Relaxed structures: amorphous SiO2/HfO2 with an oxide layer of 75% Te and 25% Al

Each slab has the added oxide between SiO2 below and HfO2 above. Learned potentials melted, quenched and relaxed it. DFT then relaxed only its middle, for up to 12 steps.

A slab (Al2Hf24O111Si24Te6), relaxed in r2SCAN:
167
Lattice="10.5 0 0 0 10.5 0 0 0 30" pbc="T T F"
O 2.688 8.373 5.39
O 5.634 8.903 5.43
O 8.114 7.74 5.487
O 8.917 5.226 5.722
O 0.233 7.231 5.712
O 9.83 2.774 5.935
O 7.098 3.295 6.139
O 2.514 5.866 6.06
Si 4.132 8.754 6.092
O 1.936 1.716 6.21
Si 9.237 6.753 6.15
Si 1.753 7.309 6.237
Si 7.04 8.724 6.234
O 4.581 2.198 6.4
Si 8.638 3.799 6.436
O 4.945 4.82 6.381
O 7.721 10.191 6.453
O 3.812 10.216 6.7
O 10.269 0.332 6.806
Si 0.407 1.832 6.762
Si 5.612 3.394 6.804
Si 3.354 1.25 6.911
Si 3.883 5.871 6.955
O 4.424 7.41 6.98
Si 8.854 0.055 7.566
O 9.16 6.843 7.773
O 6.888 8.104 7.756
O 1.863 7.658 7.857
O 8.757 3.938 8.062
O 0.353 2.418 8.3
O 8.46 1.379 8.416
O 5.71 3.415 8.408
O 3.043 1.366 8.48
O 3.432 5.638 8.51
Si 8.254 7.881 8.627
O 9.001 9.326 8.61
Si 9.342 2.672 8.894
Si 2.546 6.866 9.135
Si 3.083 1.935 9.968
Si 5.399 3.717 9.964
O 3.319 7.984 10.034
O 3.838 3.355 10.106
O 1.321 6.337 10.061
O 8.14 7.278 10.107
O 5.779 5.277 10.21
O 9.294 2.705 10.502
O 3.913 0.764 10.72
O 1.712 2.191 10.783
O 6.169 2.846 11.121
O 9.678 0.201 11.544
Si 0.92 6.966 11.493
Si 3.662 8.001 11.617
O 0.623 8.546 11.615
Si 5.731 5.926 11.699
Si 8.514 6.979 11.662
Si 9.397 1.767 11.845
O 5.167 7.455 11.752
O 9.997 6.248 11.874
O 7.298 6.047 12.22
O 2.504 6.885 12.235
Si 3.911 0.474 12.303
Si 1.715 2.501 12.403
O 8.612 8.411 12.402
O 3.595 9.374 12.448
Si 9.945 9.374 12.443
O 4.7 5.053 12.535
O 7.981 1.833 12.637
Si 6.393 2.164 12.592
O 5.422 0.851 12.795
O 0.124 2.314 12.768
O 2.197 3.95 12.848
O 2.738 1.349 13.008
Al 3.116 5.353 13.343
O 6.052 3.026 13.935
O 10.351 9.646 13.94
O 1.673 5.981 14.502
O 4.153 6.118 14.707
Te 6.699 4.615 14.845
Te 10.086 4.502 14.924
O 8.921 6.173 15.033
O 8.303 3.65 15.3
Te 6.508 8.462 15.549
Al 10.398 9.828 15.658
O 0.269 2.974 15.787
O 8.338 8.735 15.804
Te 2.782 6.682 15.866
O 1.262 0.338 16.092
O 6.658 6.764 16.325
O 9.235 0.635 16.362
O 5.966 4.284 16.532
O 10.39 5.343 16.745
Hf 9.167 7.061 16.816
O 0.182 8.428 16.764
O 2.67 5.159 16.915
O 6.049 9.388 17.084
Hf 0.52 1.653 17.245
Te 7.782 1.146 17.465
Hf 6.197 5.54 18.173
O 9.035 2.306 18.29
O 1.383 3.188 18.323
Hf 1.136 5.312 18.372
O 7.867 6.615 18.498
O 5.098 7.149 18.557
O 2.769 9.767 18.58
O 0.25 0.132 18.747
O 2.316 6.946 18.74
O 10.302 6.898 18.703
O 8.033 10.25 18.747
Hf 1.104 8.731 18.887
O 6.755 3.564 19.011
O 3.731 3.071 19.168
Hf 6.227 8.944 19.201
O 5.402 0.215 19.463
O 10.426 4.557 19.909
O 5.129 5.183 20.044
Te 5.227 3.23 20.214
Hf 3.716 6.846 20.213
Hf 9.457 0.195 20.332
Hf 1.733 3.108 20.266
Hf 8.816 3.331 20.25
Hf 8.994 6.916 20.307
Hf 3.641 10.223 20.251
O 10.162 8.741 20.399
O 10.443 1.991 20.576
O 7.607 8.363 20.647
O 4.857 8.515 20.594
O 2.416 5.049 20.694
O 2.564 1.395 20.848
O 7.894 1.563 20.808
O 7.974 5.137 20.823
O 2.364 8.513 20.782
O 3.761 3.312 22.431
O 9.012 3.305 22.433
O 3.767 6.805 22.431
O 9.015 6.807 22.431
O 3.765 10.303 22.434
O 9.015 10.304 22.433
O 1.236 3.306 22.628
O 6.486 3.306 22.628
O 1.242 6.808 22.623
O 6.491 6.807 22.63
O 1.239 10.306 22.629
O 6.489 10.305 22.625
Hf 2.352 1.556 22.918
Hf 7.603 1.556 22.917
Hf 2.354 5.057 22.915
Hf 7.603 5.056 22.917
Hf 2.358 8.557 22.917
Hf 7.607 8.556 22.918
Hf 5.015 3.306 24.015
Hf 10.266 3.305 24.017
Hf 5.02 6.806 24.017
Hf 10.273 6.806 24.012
Hf 5.023 10.304 24.015
Hf 10.27 10.304 24.017
O 0.915 1.555 24.444
O 3.726 1.562 24.386
O 6.166 1.554 24.44
O 8.975 1.557 24.39
O 0.916 5.056 24.438
O 3.723 5.059 24.392
O 6.165 5.055 24.441
O 8.976 5.059 24.388
O 0.922 8.555 24.44
O 3.731 8.555 24.391
O 6.172 8.557 24.442
O 8.982 8.557 24.391

A slab (Al2Hf24O111Si24Te6), relaxed in r2SCAN:
167
Lattice="10.5 0 0 0 10.5 0 0 0 30" pbc="T T F"
O 8.064 9.692 5.319
O 6.904 7.275 5.56
O 8.141 2.042 5.76
O 1.685 6.778 5.83
O 9.667 7.594 5.835
O 1.143 9.414 5.824
O 4.306 6.373 5.957
Si 8.178 8.204 6.024
O 1.596 1.596 6.138
O 2.412 4.269 6.198
Si 8.206 0.493 6.314
Si 0.683 7.931 6.358
O 10.346 3.455 6.513
Si 2.838 5.842 6.484
Si 5.647 7.048 6.613
Si 0.858 0.258 6.706
O 9.749 0.4 6.828
Si 1.409 3.101 6.771
Si 8.802 3.103 6.837
O 8.108 4.556 7.012
O 5.395 8.51 7.342
O 6.993 0.261 7.409
O 7.948 8.412 7.645
O 6.148 6.028 7.761
O 0.767 7.976 7.988
O 2.857 6.079 8.078
Si 6.639 9.309 8.077
O 8.52 2.298 8.233
O 1.36 10.481 8.229
Si 7.375 5.182 8.329
O 1.627 2.932 8.358
Si 0.899 9.18 9.079
O 6.852 3.969 9.263
O 8.195 6.213 9.341
O 5.975 9.529 9.545
Si 7.7 2.581 9.637
Si 2.768 5.899 9.672
Si 1.872 3.088 9.92
O 2.365 9.038 9.979
O 7.288 1.067 10.108
O 2.817 4.361 10.119
O 4.181 6.471 10.192
O 1.35 6.473 10.273
O 10.409 8.835 10.257
O 8.073 8.837 10.514
O 2.655 1.832 10.561
O 0.44 3.271 10.694
Si 8.063 7.199 10.656
Si 7.017 10.064 10.682
O 8.265 3.085 11.06
Si 0.422 7.511 11.126
O 6.586 6.958 11.305
Si 4.982 6.839 11.537
O 9.458 6.893 11.529
Si 2.773 8.956 11.559
O 4.172 8.197 11.973
Si 2.692 1.476 12.153
O 1.462 8.149 12.232
O 3.037 10.41 12.217
Si 0.409 3.199 12.326
O 6.682 10.118 12.259
Si 7.994 3.147 12.65
O 4.792 5.669 12.648
O 1.115 1.721 12.66
O 1.33 4.345 12.935
O 3.537 2.537 13.019
O 7.298 4.537 13.056
O 9.53 3.115 13.163
O 7.12 1.939 13.297
Si 6.835 0.381 13.699
Al 2.644 3.782 13.918
Te 5.749 4.98 14.182
O 5.413 0.172 14.512
O 6.51 6.576 14.648
O 3.279 5.202 14.746
O 1.898 10.389 14.742
O 7.989 10.37 14.732
Te 0.759 1.22 15.134
Te 0.064 7.453 15.197
O 1.969 2.86 15.304
Te 4.607 9.065 15.282
O 8.901 6.965 15.714
O 0.967 5.884 15.899
Si 2.616 5.74 16.132
O 6.102 8.585 16.31
O 3.09 7.224 16.57
O 0.491 8.65 16.581
O 5.539 5.365 16.656
O 3.738 9.822 16.744
Te 7.489 0.147 16.772
Hf 7.09 6.666 16.783
O 1.125 1.401 17.001
O 9.021 1.23 17.07
Al 2.36 2.841 17.163
O 2.919 4.63 17.278
O 8.126 4.859 17.33
O 3.892 2.082 17.498
O 8.35 9.164 17.507
Hf 2.288 8.743 17.702
Hf 4.811 5.084 18.546
Te 9.485 5.093 18.578
O 8.772 6.963 18.554
Hf 10.26 1.548 18.67
O 1.282 3.065 18.664
O 6.202 6.662 18.684
O 6.268 0.28 18.784
O 0.951 7.377 18.769
O 0.911 10.156 18.755
O 6.182 3.425 18.851
Hf 9.792 8.736 19.017
Hf 4.891 1.818 19.103
O 9.039 3.074 19.311
O 3.587 6.287 19.532
O 3.044 8.893 19.56
O 9.056 0.223 19.657
O 3.896 3.65 19.782
O 8.573 5.257 20.316
O 3.382 1.273 20.35
Hf 2.026 6.92 20.403
Hf 7.214 6.932 20.389
Hf 2.127 3.259 20.464
Hf 7.344 3.521 20.454
O 8.525 8.502 20.539
Hf 7.251 10.235 20.468
Hf 2.016 10.329 20.515
O 0.809 1.589 20.838
O 6.383 1.671 20.945
O 1.191 5.086 20.861
O 6.146 5.135 20.952
O 0.812 8.649 20.999
O 6.076 8.615 20.956
O 2.066 3.371 22.591
O 7.321 3.367 22.6
O 2.07 6.866 22.591
O 7.321 6.861 22.596
O 2.066 10.364 22.591
O 7.315 10.37 22.598
O 4.791 3.367 22.785
O 10.042 3.371 22.796
O 4.794 6.867 22.793
O 10.042 6.87 22.788
O 4.79 10.369 22.793
O 10.036 10.367 22.783
Hf 0.651 1.617 23.071
Hf 5.906 1.619 23.082
Hf 0.657 5.121 23.077
Hf 5.908 5.116 23.079
Hf 0.655 8.62 23.073
Hf 5.904 8.618 23.079
Hf 3.318 3.366 24.175
Hf 8.569 3.368 24.186
Hf 3.318 6.866 24.179
Hf 8.571 6.867 24.181
Hf 3.315 10.367 24.178
Hf 8.569 10.366 24.18
O 2.019 1.617 24.544
O 2.022 8.619 24.548
O 7.275 8.617 24.55
O 4.46 1.621 24.604
O 7.272 1.621 24.559
O 9.714 1.613 24.599
O 2.02 5.122 24.554
O 4.462 5.113 24.598
O 7.272 5.117 24.557
O 9.716 5.122 24.604
O 4.464 8.616 24.604
O 9.717 8.62 24.601

A slab (Al2Hf24O111Si24Te6), relaxed in r2SCAN:
167
Lattice="10.5 0 0 0 10.5 0 0 0 30" pbc="T T F"
O 3.106 8.949 5.324
O 0.48 10.253 5.353
O 5.95 8.423 5.475
O 4.925 0.256 5.804
O 8.492 9.428 5.912
Si 4.584 9.181 6.002
Si 1.683 9.349 6.047
O 8.967 1.576 6.053
O 7.892 6.78 6.15
Si 9.61 0.079 6.231
Si 7.364 8.308 6.319
O 0.907 7.991 6.44
O 6.48 2.259 6.567
O 8.209 4.13 6.743
O 10.202 5.732 6.862
Si 5.309 1.259 7.008
Si 8.014 2.541 6.975
Si 8.597 5.654 7.094
O 3.987 2.076 7.377
O 2.145 10.183 7.359
Si 0.682 6.831 7.518
O 4.511 8.769 7.596
O 10.131 0.107 7.789
O 2.105 6.207 7.89
O 7.072 8.589 7.902
O 5.833 0.377 8.271
O 1.533 2.036 8.337
Si 1.116 0.447 8.352
O 8.243 2.182 8.547
Si 5.747 9.278 8.541
Si 3.064 2.583 8.575
O 3.358 4.165 8.643
O 8.265 6.064 8.644
O 0.012 7.313 8.923
Si 2.675 5.5 9.21
Si 9.171 6.93 9.739
O 1.455 10.293 9.741
O 3.522 1.855 9.944
O 3.823 6.375 9.966
O 5.307 8.71 10.008
Si 8.704 1.992 10.094
O 1.381 4.979 10.089
O 9.429 0.544 10.339
O 8.719 8.354 10.443
O 9.722 3.221 10.545
Si 4.22 7.738 10.767
O 7.295 1.804 10.912
O 9.521 5.854 10.889
Si 0.061 4.603 10.997
O 2.774 8.4 11.041
Si 1.808 9.676 11.159
Si 9.37 9.66 11.232
Si 3.312 1.696 11.528
O 0.372 9.242 11.744
O 2.641 0.294 11.968
O 2.332 2.873 12.04
O 4.798 1.825 12.117
Si 6.38 2.017 12.217
O 4.878 7.429 12.241
O 0.526 4.603 12.546
O 6.672 3.581 12.597
O 8.549 10.049 12.56
O 6.681 1.116 13.562
O 8.855 2.459 13.623
Te 1.48 3.303 13.716
Si 7.725 3.669 13.818
O 8.373 5.144 13.838
Te 4.129 7.322 14.033
Te 8.495 0.622 14.26
O 2.925 4.358 14.302
O 3.738 9.098 14.346
O 0.264 0.435 14.38
O 2.815 1.829 14.59
O 5.764 7.637 14.997
O 6.696 3.563 15.115
Te 9.177 6.139 15.293
Hf 4.194 2.968 15.374
O 10.397 4.904 15.717
Te 1.439 0.08 15.761
O 1.347 8.654 15.75
Te 5.548 9.457 15.855
O 8.6 1.712 16.059
O 4.927 5.003 16.086
Si 6.478 4.609 16.385
O 7.655 5.722 16.458
O 4.829 1.454 16.554
O 2.672 6.523 16.59
Si 1.589 7.611 17.009
O 7.05 9.056 16.998
O 10.49 0.141 17.145
O 3.313 3.411 17.165
O 4.366 8.906 17.186
Si 9.605 1.578 17.273
O 0.318 2.64 17.449
Al 3.51 5.204 17.43
O 0.043 7.292 17.469
O 6.533 3.676 17.691
Hf 4.15 1.925 18.373
O 1.99 8.386 18.448
O 8.668 1.803 18.644
O 2.912 0.324 18.727
O 4.721 5.516 18.665
O 1.98 5.155 18.75
Hf 7.185 9.063 18.979
O 9.037 9.901 19.035
Hf 0.779 3.558 19.124
Hf 10.432 8.479 19.121
O 9.228 4.391 19.164
Hf 3.97 9.041 19.224
O 5.609 10.492 19.177
Hf 7.425 3.344 19.386
O 8.558 7.465 19.455
O 5.771 7.883 19.633
O 2.557 2.6 19.681
O 5.454 2.419 19.824
O 0.241 1.995 20.411
Hf 5.257 6.077 20.392
Hf 9.14 0.792 20.493
Hf 2.019 0.852 20.517
Hf 9.196 5.879 20.485
Hf 2.139 6.052 20.546
O 0.367 7.167 20.536
O 3.547 7.429 20.475
O 7.205 5.014 20.737
Al 6.063 0.944 20.753
O 0.432 9.961 20.802
O 7.57 2.037 20.935
O 0.454 4.702 20.982
O 7.331 10.037 20.977
O 3.689 10.131 21.004
O 3.753 4.871 21.069
O 2.087 0.701 22.613
O 5.588 0.7 22.616
O 9.088 0.701 22.616
O 5.588 5.948 22.619
O 2.09 5.952 22.622
O 9.092 5.952 22.619
O 2.092 3.425 22.811
O 5.591 3.422 22.813
O 9.092 3.425 22.816
O 2.092 8.673 22.814
O 5.592 8.672 22.811
O 9.09 8.673 22.813
Hf 0.341 4.54 23.104
Hf 3.842 4.539 23.101
Hf 7.341 4.537 23.101
Hf 0.34 9.788 23.097
Hf 3.842 9.786 23.096
Hf 7.342 9.788 23.099
Hf 2.091 1.95 24.198
Hf 5.59 1.95 24.202
Hf 9.091 1.95 24.202
Hf 2.09 7.202 24.206
Hf 5.59 7.201 24.203
Hf 9.09 7.201 24.203
O 0.34 0.655 24.569
O 3.84 0.654 24.567
O 7.341 0.654 24.573
O 0.344 3.095 24.626
O 3.841 3.096 24.626
O 7.339 3.095 24.628
O 0.34 5.906 24.577
O 3.842 5.905 24.575
O 7.341 5.905 24.572
O 0.34 8.349 24.626
O 3.842 8.347 24.627
O 7.339 8.346 24.627

A slab (Al2Hf24O111Si24Te6), relaxed in r2SCAN:
167
Lattice="10.5 0 0 0 10.5 0 0 0 30" pbc="T T F"
O 5.563 3.87 5.387
O 8.309 4.967 5.401
O 2.836 3.386 5.621
O 0.028 6.51 5.66
O 0.514 9.245 5.776
O 0.252 3.848 5.884
O 1.137 1.319 6.079
Si 7.028 4.199 6.089
Si 9.777 5.136 6.123
O 6.629 0.207 6.281
O 9.182 0.542 6.3
O 7.637 2.713 6.297
Si 4.324 3.213 6.263
O 4.456 1.588 6.392
Si 1.472 2.885 6.357
O 4.326 9.26 6.44
Si 0.607 7.782 6.49
Si 0.201 0.11 6.612
Si 5.103 0.162 6.833
Si 7.81 1.194 6.797
O 2.194 7.564 6.809
O 6.644 5.121 7.384
Si 3.623 8.075 7.379
O 4.559 6.758 7.593
O 4.365 4.037 7.685
O 9.522 5.233 7.71
O 10.154 7.907 7.814
O 1.792 2.909 7.949
Si 5.218 5.362 8.152
O 0.399 10.289 8.233
O 5.194 0.178 8.441
O 7.838 1.337 8.398
O 3.38 8.829 8.805
Si 10.381 8.952 9.046
Si 10.23 5.863 9.105
O 9.898 2.831 9.272
Si 0.968 3.285 9.284
O 0.998 4.895 9.359
Si 4.756 9.502 9.499
Si 8.42 2.205 9.65
O 6.051 8.481 9.598
O 8.796 8.993 9.567
O 5.442 5.225 9.739
O 0.518 7.263 9.651
O 7.233 3.268 10.111
O 9.178 5.728 10.334
Si 7.451 8.733 10.444
O 0.792 9.451 10.434
O 1.839 2.818 10.565
O 4.59 2.829 10.559
Si 5.832 3.91 10.64
O 8.78 1.263 10.894
O 4.228 9.888 10.96
Te 1.528 7.987 11.343
O 7.011 10.011 11.306
Si 3.21 2.678 11.41
O 7.789 7.525 11.497
Si 9.08 6.581 11.729
Si 7.921 0.589 12.1
O 2.995 1.289 12.18
O 5.81 4.494 12.181
O 10.411 7.458 12.219
Si 3.525 10.274 12.377
O 3.308 3.814 12.599
O 6.775 1.624 12.704
O 2.241 9.285 12.662
O 8.945 5.518 12.922
O 8.992 2.493 13.168
O 8.792 10.298 13.176
Si 4.713 4.202 13.359
Te 0.271 2.544 13.562
O 4.537 10.242 13.611
O 5.255 2.971 14.264
Si 9.037 4.995 14.449
O 4.346 5.378 14.439
Te 7.066 2.384 14.461
O 0.338 1.018 14.681
O 10.404 4.049 14.704
O 7.612 4.248 14.693
Al 9.476 10.197 14.749
O 10.128 8.659 15.267
O 9.274 6.164 15.498
Te 4.496 9.702 15.554
O 2.964 0.415 15.768
O 5.841 0.455 15.832
O 8.581 0.316 16.043
Te 3.499 5.176 16.199
Si 9.425 7.588 16.247
Te 1.336 0.444 16.79
O 7.961 8.029 16.793
O 4.471 3.791 16.909
O 4.477 6.598 16.912
Al 7.214 0.649 16.998
O 1.483 2.22 17.235
O 7.305 2.343 17.397
O 4.414 9.512 17.536
O 10.257 7.391 17.665
Hf 4.425 7.84 18.499
O 1.956 10.08 18.507
O 7.001 10.19 18.484
Hf 8.06 8.421 18.732
O 2.577 4.528 18.758
O 2.541 7.294 18.802
O 9.74 1.825 18.854
O 9.729 4.269 18.865
O 6.297 4.571 18.94
O 9.737 9.569 18.944
Hf 4.49 3.408 18.991
Hf 7.952 3.013 19.093
O 6.271 7.567 19.105
Hf 0.848 8.295 19.122
Hf 0.972 2.964 19.173
O 3.017 2.039 19.429
O 5.727 1.984 19.552
O 8.332 6.824 20.045
Hf 6.323 0.291 20.349
Hf 2.605 0.365 20.374
Hf 9.653 0.479 20.384
Hf 9.716 5.466 20.441
Hf 2.643 5.746 20.359
Hf 6.355 5.894 20.37
O 4.418 6.748 20.383
O 0.762 6.799 20.464
O 7.958 1.593 20.595
O 0.913 1.548 20.656
O 4.432 9.872 20.655
O 4.338 4.288 20.817
O 1.031 9.492 20.845
O 7.933 9.514 20.836
O 1.004 4.265 20.858
O 7.956 4.38 20.896
O 2.696 0.226 22.492
O 6.201 0.224 22.492
O 9.699 0.227 22.493
O 2.705 5.476 22.506
O 6.204 5.475 22.506
O 9.706 5.481 22.512
O 2.7 2.949 22.697
O 6.203 2.948 22.694
O 9.702 2.953 22.701
O 2.704 8.196 22.689
O 6.202 8.194 22.69
O 9.703 8.199 22.698
Hf 0.953 4.067 22.993
Hf 4.452 4.064 22.986
Hf 7.952 4.067 22.991
Hf 0.954 9.315 22.974
Hf 4.453 9.313 22.972
Hf 7.952 9.312 22.976
Hf 2.699 1.474 24.08
Hf 6.2 1.474 24.079
Hf 9.699 1.474 24.082
Hf 2.706 6.73 24.087
Hf 6.203 6.728 24.088
Hf 9.705 6.731 24.094
O 0.948 0.18 24.449
O 4.451 0.181 24.444
O 7.949 0.18 24.448
O 0.95 2.621 24.515
O 4.45 2.622 24.509
O 7.949 2.622 24.513
O 0.961 5.434 24.469
O 4.456 5.433 24.461
O 7.953 5.433 24.466
O 0.957 7.877 24.508
O 4.454 7.878 24.508
O 7.951 7.876 24.509

A slab (Al2Hf24O111Si24Te6), relaxed in r2SCAN:
167
Lattice="10.5 0 0 0 10.5 0 0 0 30" pbc="T T F"
O 8.124 0.929 5.408
O 9.106 3.44 5.608
O 7.974 6.078 5.552
O 7.489 8.835 5.625
O 5.513 0.102 5.721
O 0.269 1.223 5.68
Si 9.298 1.867 6.046
Si 7.098 10.354 6.069
O 2.879 0.58 6.22
O 4.642 2.486 6.313
Si 8.251 4.642 6.33
O 5.643 7.14 6.345
Si 7.268 7.373 6.305
O 6.774 4.021 6.53
O 1.047 9.253 6.484
Si 1.318 0.357 6.6
Si 4.408 0.924 6.604
O 4.247 4.987 6.567
O 2.831 7.26 6.664
Si 5.257 3.793 6.999
Si 4.265 6.544 6.987
Si 1.547 7.996 7.391
O 7.22 0.104 7.681
O 9.171 1.807 7.666
O 9.016 5.047 7.719
O 0.276 7.023 7.673
O 8.074 7.434 7.739
O 1.049 0.831 8.137
O 4.71 0.629 8.194
Si 9.333 6.546 8.293
O 5.75 8.758 8.498
O 5.366 3.629 8.612
O 4.401 6.579 8.609
Si 6.03 10.327 8.735
Si 10.263 1.562 8.818
O 2.059 8.61 8.798
O 2.837 3.448 9.171
O 0.233 3.002 9.425
Si 5.133 7.678 9.496
Si 4.33 3.353 9.831
O 9.324 6.588 9.9
O 9.689 0.673 10.033
Si 1.56 3.497 10.185
O 6.387 0.126 10.267
Si 2.57 8.807 10.306
O 6.284 7.031 10.402
O 4.144 8.497 10.452
O 4.284 1.918 10.651
O 1.43 5.006 10.724
O 2.406 10.37 10.71
O 4.621 4.514 10.942
O 10.011 8.8 11.074
O 1.917 7.63 11.177
Si 9.434 7.314 11.345
Si 3.012 1.209 11.425
O 1.889 2.417 11.395
Si 9.737 10.361 11.438
Si 1.467 6.22 11.801
Si 6.693 10.362 11.834
Si 6.476 7.347 11.97
O 8.262 10.256 12.07
O 8.066 7.23 12.219
O 10.447 6.494 12.293
O 6.083 8.906 12.314
O 0.199 0.525 12.539
Si 5.179 4.647 12.461
O 6.534 3.77 12.613
O 6.254 1.128 12.745
O 5.613 6.218 12.78
O 3.405 0.69 12.91
O 2.473 5.921 13.023
O 8.666 2.292 13.165
Si 7.068 2.429 13.354
O 0.648 4.042 13.408
O 4.095 3.965 13.476
Hf 0.056 2.068 13.801
Te 2.323 4.424 14.277
O 2.091 2.377 14.441
Te 3.728 1.088 14.773
O 4.867 9.904 14.751
O 6.811 2.505 14.951
Te 9.315 5.237 15.207
Te 6.406 9.013 15.302
O 9.572 3.385 15.448
O 0.561 5.902 15.527
O 2.43 0.065 15.623
O 10.201 1.081 15.621
O 7.537 10.383 15.866
Hf 8.253 1.741 16.102
Te 4.174 5.952 16.902
O 5.794 8.406 16.91
Hf 1.231 1.006 17.039
O 9.163 5.468 17.051
O 5.336 4.564 17.234
O 2.597 2.408 17.287
O 2.363 5.414 17.438
Al 0.522 5.953 17.386
O 8.072 2.237 17.919
O 4.376 6.958 18.473
O 0.248 7.299 18.471
O 0.811 10.319 18.521
O 0.325 2.311 18.563
O 0.41 4.799 18.797
O 7.557 7.477 18.809
O 4.185 10.027 18.761
Hf 2.147 3.591 18.863
O 7.322 10.033 18.869
O 7.341 4.534 19.038
Te 9.15 8.622 19.034
Hf 5.689 8.755 19.024
Hf 9.167 3.573 19.114
Al 5.685 3.837 19.249
O 3.973 4.322 19.274
O 5.734 2.114 19.797
O 2.372 2.045 20.13
Hf 0.559 0.851 20.236
Hf 3.885 0.663 20.312
Hf 7.357 0.929 20.274
O 9.057 2.11 20.45
Hf 3.892 6.111 20.397
Hf 7.412 6.114 20.378
Hf 0.612 6.291 20.384
O 2.295 7.272 20.422
O 5.642 7.357 20.538
O 9.288 7.453 20.58
O 9.312 10.069 20.628
O 2.059 4.778 20.798
O 5.752 4.83 20.849
O 9.21 4.886 20.769
O 5.715 10.126 20.839
O 2.179 10.177 20.864
O 0.454 0.733 22.457
O 3.954 0.74 22.453
O 7.454 0.741 22.456
O 0.458 5.983 22.461
O 3.955 5.992 22.458
O 7.454 5.993 22.461
O 7.458 3.467 22.649
O 0.455 8.707 22.642
O 0.456 3.457 22.651
O 3.955 3.466 22.654
O 3.956 8.714 22.656
O 7.454 8.714 22.654
Hf 2.205 4.579 22.943
Hf 5.706 4.583 22.939
Hf 9.208 4.581 22.942
Hf 2.204 9.828 22.935
Hf 5.704 9.831 22.941
Hf 9.206 9.83 22.936
Hf 0.454 1.99 24.042
Hf 3.954 1.992 24.039
Hf 7.455 1.996 24.038
Hf 0.455 7.245 24.04
Hf 3.954 7.243 24.045
Hf 7.454 7.246 24.045
O 2.203 0.698 24.407
O 5.702 0.702 24.41
O 9.204 0.7 24.409
O 2.207 5.95 24.415
O 5.703 5.952 24.413
O 9.205 5.952 24.414
O 2.203 3.139 24.471
O 5.707 3.143 24.464
O 9.205 3.142 24.468
O 2.2 8.392 24.466
O 5.705 8.394 24.473
O 9.208 8.394 24.465
